Relaxed point defects in MoNb3Ni2Co2Si4 (Pm)

Each is one defect in a periodic cell, named by the atoms that it adds and removes. Nearby atoms may have rearranged, and its site needn't be the most stable one. Unless it was free, the lattice is the bulk crystal's, which may come from another functional.

One Nb vacancy (Co12Mo6Nb17Ni12Si24, net moment 0.6 μB), relaxed in r2SCAN:
71
Lattice="-6.1427 3.6328 -7.0006 6.2128 3.6328 -7.0399 0.035 -7.2656 -7.0203" pbc="T T T"
Nb -0.044 1.818 -18.77
Co 2.303 -1.833 -17.107
Si -1.589 -1.807 -16.652
Mo 0.215 0.005 -16.345
Mo 0.212 3.63 -16.342
Nb 3.289 0.029 -15.33
Nb -2.87 -0.001 -15.245
Si 1.399 -1.81 -14.92
Si 1.411 1.818 -14.949
Co -0.843 -1.812 -14.471
Co -0.821 1.786 -14.435
Ni 0.964 -3.65 -13.609
Ni -5.212 -3.627 -13.574
Ni 0.966 0.024 -13.612
Ni 0.973 3.635 -13.607
Si 4.855 -3.629 -13.226
Si -1.328 3.637 -13.217
Si -1.25 -3.544 -13.114
Si -1.254 -0.081 -13.115
Nb -3.191 -1.815 -12.789
Nb 3.001 -1.819 -12.808
Nb -3.162 1.789 -12.802
Nb 2.979 1.782 -12.805
Nb -0.081 5.448 -11.757
Nb -0.084 1.856 -11.749
Si 1.621 -3.555 -11.353
Si -4.416 -3.641 -11.301
Si 1.617 -0.083 -11.35
Si -4.417 0.013 -11.292
Si 1.779 3.636 -11.345
Ni -2.13 -3.666 -10.957
Ni 4.033 -3.634 -10.985
Ni -2.131 0.041 -10.954
Ni 4.032 -0.004 -10.987
Ni -2.117 3.644 -10.965
Co 2.287 -5.422 -10.121
Co -3.864 -1.815 -10.103
Co 2.305 -1.821 -10.129
Co -3.906 1.838 -10.068
Co 2.279 1.79 -10.13
Si -1.53 -1.815 -9.786
Si 4.549 -1.821 -9.659
Si 4.544 1.809 -9.666
Si -1.635 -5.46 -9.639
Si -1.631 1.833 -9.627
Mo 0.173 -3.666 -9.287
Mo 0.17 0.029 -9.28
Mo 0.186 3.639 -9.336
Nb -2.922 -0.03 -8.289
Nb 3.242 -0.003 -8.284
Nb 3.241 3.629 -8.286
Nb -2.903 3.647 -8.224
Si 1.385 -5.452 -7.926
Si 1.376 -1.825 -7.944
Si -4.786 1.821 -7.892
Si 1.378 1.82 -7.926
Co -0.856 -1.819 -7.456
Co 5.331 1.817 -7.458
Co -0.845 -5.449 -7.439
Co -0.851 1.85 -7.415
Ni 0.929 -3.632 -6.571
Ni 0.932 -0.011 -6.58
Si -1.361 -3.637 -6.194
Si -1.366 -0.005 -6.207
Nb 2.946 1.848 -5.781
Nb -3.189 1.85 -5.78
Nb -0.118 -1.815 -4.738
Nb -0.117 1.779 -4.733
Si 1.741 0 -4.316
Ni -2.148 -0.01 -3.955
Mo 0.146 0 -2.316

One Mo vacancy (Co12Mo5Nb18Ni12Si24, net moment 0.1 μB), relaxed in r2SCAN:
71
Lattice="-6.1427 3.6328 -7.0006 6.2128 3.6328 -7.0399 0.035 -7.2656 -7.0203" pbc="T T T"
Nb -0.035 1.829 -18.786
Si 1.724 -0.001 -18.227
Co 2.357 -1.853 -17.134
Si -1.494 -1.774 -16.632
Si -1.5 1.783 -16.629
Mo 0.215 3.655 -16.36
Nb -2.92 0.005 -15.285
Nb 3.282 -0.001 -15.314
Si 1.348 -1.759 -15.032
Si 1.345 1.753 -15.037
Co -0.824 -1.867 -14.429
Co -0.823 1.87 -14.429
Ni -5.206 -3.63 -13.586
Ni 0.96 -3.607 -13.612
Ni 0.981 -0.001 -13.61
Ni 0.958 3.607 -13.615
Si -1.326 -3.641 -13.191
Si 4.861 -3.629 -13.204
Si -1.309 -0.004 -13.25
Si -1.329 3.642 -13.182
Nb -3.193 -1.837 -12.776
Nb 2.97 -1.823 -12.838
Nb -3.183 1.818 -12.794
Nb 2.972 1.811 -12.849
Nb -0.073 -1.807 -11.756
Nb -0.084 1.8 -11.751
Nb -0.067 5.442 -11.768
Si 1.772 -3.626 -11.323
Si -4.411 0.009 -11.315
Si 1.766 0 -11.337
Si 1.763 3.618 -11.344
Ni -2.132 -3.636 -10.953
Ni -2.102 0.006 -10.984
Ni 4.056 0.003 -10.984
Ni -2.119 3.635 -10.952
Ni 4.084 -3.625 -10.938
Co 2.31 -5.446 -10.102
Co -3.854 -1.787 -10.095
Co 2.31 -1.81 -10.102
Co -3.899 1.816 -10.077
Co 2.28 1.816 -10.101
Si -1.612 -5.458 -9.64
Si -1.611 -1.811 -9.642
Si -1.637 1.808 -9.63
Si 4.541 1.821 -9.647
Mo 0.185 -3.634 -9.324
Mo 0.184 0.002 -9.328
Mo 0.182 3.609 -9.339
Nb -2.948 -0.022 -8.256
Nb 3.26 -0.016 -8.278
Nb 3.238 3.648 -8.268
Nb -2.914 3.651 -8.263
Si 1.378 -5.45 -7.916
Si 1.372 -1.812 -7.918
Si -4.793 1.818 -7.886
Si 1.38 1.816 -7.909
Co -0.852 -5.447 -7.427
Co -0.856 -1.824 -7.434
Co -0.853 1.815 -7.43
Co 5.33 1.821 -7.443
Ni 0.924 -3.633 -6.579
Ni 0.928 0.001 -6.574
Si -1.366 -3.634 -6.175
Si -1.364 -0.001 -6.189
Nb -3.226 1.833 -5.758
Nb 2.955 1.831 -5.785
Nb -0.118 -1.814 -4.727
Nb -0.108 1.816 -4.731
Si 1.734 0.001 -4.3
Ni -2.142 -0.014 -3.954
Mo 0.148 -0.001 -2.306

One Co vacancy (Co11Mo6Nb18Ni12Si24, net moment 1.3 μB), relaxed in r2SCAN:
71
Lattice="-6.1427 3.6328 -7.0006 6.2128 3.6328 -7.0399 0.035 -7.2656 -7.0203" pbc="T T T"
Nb -0.012 1.82 -18.774
Co 2.316 -1.786 -17.114
Si -1.599 -1.814 -16.666
Mo 0.187 0.001 -16.321
Mo 0.188 3.639 -16.32
Nb -2.909 -0.002 -15.272
Nb 3.267 0.03 -15.318
Si 1.398 1.819 -14.991
Si 1.407 -1.819 -14.933
Co -0.822 -1.819 -14.452
Co -0.831 1.825 -14.447
Ni -5.21 -3.629 -13.568
Ni 0.967 -3.639 -13.597
Ni 0.971 0.004 -13.598
Ni 0.97 3.635 -13.597
Si -1.31 -3.638 -13.214
Si 4.863 -3.627 -13.223
Si -1.309 0.004 -13.217
Si -1.323 3.638 -13.199
Nb -3.191 -1.816 -12.8
Nb 2.997 -1.814 -12.826
Nb -3.193 1.782 -12.774
Nb 2.984 1.816 -12.837
Nb -0.067 1.835 -11.756
Nb -0.092 -1.817 -11.742
Nb -0.055 5.476 -11.749
Si 1.763 -3.633 -11.331
Si 1.764 0.001 -11.33
Si 1.775 3.647 -11.322
Si -4.358 -3.511 -11.188
Si -4.358 -0.118 -11.185
Ni -2.065 -3.658 -10.994
Ni 4.066 -3.628 -10.989
Ni -2.064 0.027 -10.994
Ni 4.067 0.002 -10.996
Ni -2.111 3.632 -10.968
Co 2.272 -5.45 -10.102
Co 2.28 -1.817 -10.103
Co -3.897 1.789 -10.066
Co 2.274 1.816 -10.103
Si -1.735 -1.816 -9.694
Si 4.548 -1.813 -9.662
Si 4.544 1.815 -9.664
Si -1.627 -5.448 -9.64
Si -1.624 1.814 -9.636
Mo 0.163 -3.607 -9.336
Mo 0.164 -0.032 -9.337
Mo 0.178 3.643 -9.337
Nb -2.943 -0.027 -8.272
Nb 3.238 -0.001 -8.273
Nb -2.937 3.636 -8.254
Nb 3.244 3.634 -8.279
Si 1.36 -5.445 -7.918
Si 1.372 -1.818 -7.912
Si -4.807 1.823 -7.884
Si 1.364 1.811 -7.924
Co -0.861 -5.448 -7.442
Co -0.853 -1.816 -7.442
Co -0.858 1.81 -7.438
Co 5.317 1.822 -7.449
Ni 0.932 -3.631 -6.567
Ni 0.93 -0.003 -6.575
Si -1.355 -3.632 -6.202
Si -1.364 -0.004 -6.193
Nb -3.223 1.848 -5.762
Nb 2.957 1.817 -5.798
Nb -0.093 -1.841 -4.735
Nb -0.103 1.796 -4.735
Si 1.738 -0.016 -4.301
Ni -2.145 -0.004 -3.956
Mo 0.142 -0.01 -2.315

One Ni vacancy (Co12Mo6Nb18Ni11Si24), relaxed in r2SCAN:
71
Lattice="-6.1427 3.6328 -7.0006 6.2128 3.6328 -7.0399 0.035 -7.2656 -7.0203" pbc="T T T"
Nb -0.03 1.784 -18.762
Co 2.25 -1.864 -17.086
Si -1.594 -1.818 -16.656
Mo 0.225 0 -16.359
Mo 0.207 3.65 -16.348
Nb -2.906 -0.004 -15.272
Nb 3.27 -0.003 -15.309
Si 1.397 -1.822 -14.92
Si 1.399 1.825 -14.921
Co -0.826 -1.816 -14.451
Co -0.821 1.826 -14.452
Ni -5.22 -3.636 -13.572
Ni 0.978 -3.642 -13.604
Ni 0.964 0.005 -13.597
Ni 0.971 3.643 -13.588
Si -1.305 -3.636 -13.167
Si 4.857 -3.633 -13.233
Si -1.327 0.005 -13.213
Si -1.312 3.644 -13.199
Nb -3.167 -1.866 -12.762
Nb 2.996 -1.816 -12.814
Nb -3.185 1.821 -12.796
Nb 2.999 1.804 -12.819
Nb -0.06 -1.8 -11.779
Nb -0.082 1.807 -11.747
Nb -0.064 5.485 -11.734
Si 1.746 -3.637 -11.319
Si -4.423 0.002 -11.32
Si 1.767 -0.003 -11.317
Si 1.756 3.63 -11.343
Si -4.284 -3.634 -11.231
Ni 4.058 -3.634 -10.986
Ni -2.12 -0.016 -10.974
Ni 4.071 -0.004 -10.988
Ni -2.11 3.634 -10.965
Co 2.28 -5.451 -10.091
Co 2.281 -1.824 -10.095
Co -3.9 1.816 -10.079
Co 2.281 1.818 -10.104
Co -3.963 -1.771 -10.046
Si -1.686 -5.355 -9.755
Si -1.687 -1.917 -9.755
Si 4.551 -1.818 -9.653
Si 4.546 1.828 -9.66
Si -1.637 1.804 -9.64
Mo 0.136 -3.64 -9.328
Mo 0.159 -0.023 -9.328
Mo 0.17 3.618 -9.329
Nb -2.932 -0.026 -8.271
Nb 3.247 0 -8.277
Nb 3.252 3.659 -8.293
Nb -2.92 3.631 -8.241
Si 1.377 -5.457 -7.897
Si 1.37 -1.823 -7.919
Si -4.793 1.822 -7.887
Si 1.375 1.812 -7.927
Co -0.864 -5.459 -7.466
Co -0.862 -1.825 -7.468
Co 5.328 1.818 -7.454
Co -0.855 1.813 -7.434
Ni 0.934 -3.64 -6.571
Ni 0.935 -0.008 -6.585
Si -1.345 -3.645 -6.199
Si -1.359 -0.01 -6.204
Nb 2.958 1.818 -5.795
Nb -3.2 1.861 -5.746
Nb -0.096 1.792 -4.76
Nb -0.12 -1.812 -4.737
Si 1.729 -0.002 -4.301
Ni -2.153 0.013 -3.959
Mo 0.129 0.019 -2.307

One Si vacancy (Co12Mo6Nb18Ni12Si23, net moment 0.5 μB), relaxed in r2SCAN:
71
Lattice="-6.1427 3.6328 -7.0006 6.2128 3.6328 -7.0399 0.035 -7.2656 -7.0203" pbc="T T T"
Nb -0.036 1.818 -18.777
Co 2.32 -1.825 -17.129
Si -1.59 -1.811 -16.656
Mo 0.213 0.009 -16.359
Mo 0.212 3.619 -16.356
Nb 3.332 0.1 -15.385
Nb -2.9 0.006 -15.275
Si 1.437 -1.791 -14.957
Si 1.41 1.804 -14.936
Co -0.811 -1.811 -14.452
Co -0.816 1.808 -14.454
Ni -5.209 -3.643 -13.592
Ni 0.961 -3.606 -13.59
Ni 0.967 -0.013 -13.591
Ni 0.98 3.626 -13.615
Si -1.312 -3.612 -13.198
Si 4.861 -3.633 -13.233
Si -1.313 -0.015 -13.195
Si -1.316 3.632 -13.212
Nb -3.193 -1.818 -12.783
Nb 2.997 -1.813 -12.82
Nb -3.181 1.807 -12.794
Nb 2.999 1.807 -12.819
Nb -0.08 1.817 -11.754
Nb -0.076 5.447 -11.759
Nb -0.225 -1.815 -11.529
Si -4.404 -3.633 -11.307
Si 1.739 -3.618 -11.337
Si -4.404 -0.001 -11.294
Si 1.741 -0.013 -11.331
Si 1.769 3.629 -11.339
Ni -2.117 -3.599 -10.959
Ni 4.058 -3.631 -10.992
Ni -2.118 -0.037 -10.956
Ni 4.058 0 -10.992
Ni -2.112 3.63 -10.968
Co 2.284 -5.439 -10.105
Co -3.857 -1.819 -10.081
Co 2.274 -1.816 -10.105
Co -3.891 1.824 -10.083
Co 2.282 1.81 -10.103
Si 4.544 -1.817 -9.665
Si 4.554 1.813 -9.663
Si -1.622 -5.429 -9.647
Si -1.621 1.796 -9.642
Mo 0.158 -3.594 -9.321
Mo 0.159 -0.037 -9.317
Mo 0.182 3.641 -9.332
Nb -2.877 -0.114 -8.35
Nb 3.239 -0.004 -8.279
Nb -2.929 3.633 -8.263
Nb 3.244 3.636 -8.286
Si 1.365 -5.438 -7.932
Si 1.354 -1.817 -7.921
Si -4.767 1.79 -7.912
Si 1.362 1.817 -7.925
Co -0.872 -1.818 -7.458
Co 5.34 1.812 -7.46
Co -0.852 -5.457 -7.438
Co -0.852 1.833 -7.43
Ni 0.938 -3.64 -6.564
Ni 0.94 0.008 -6.566
Si -1.357 -3.639 -6.205
Si -1.356 0.001 -6.208
Nb -3.207 1.824 -5.78
Nb 2.957 1.826 -5.797
Nb -0.114 -1.819 -4.748
Nb -0.117 1.815 -4.74
Si 1.729 0.002 -4.308
Ni -2.145 0.001 -3.952
Mo 0.144 -0.004 -2.31
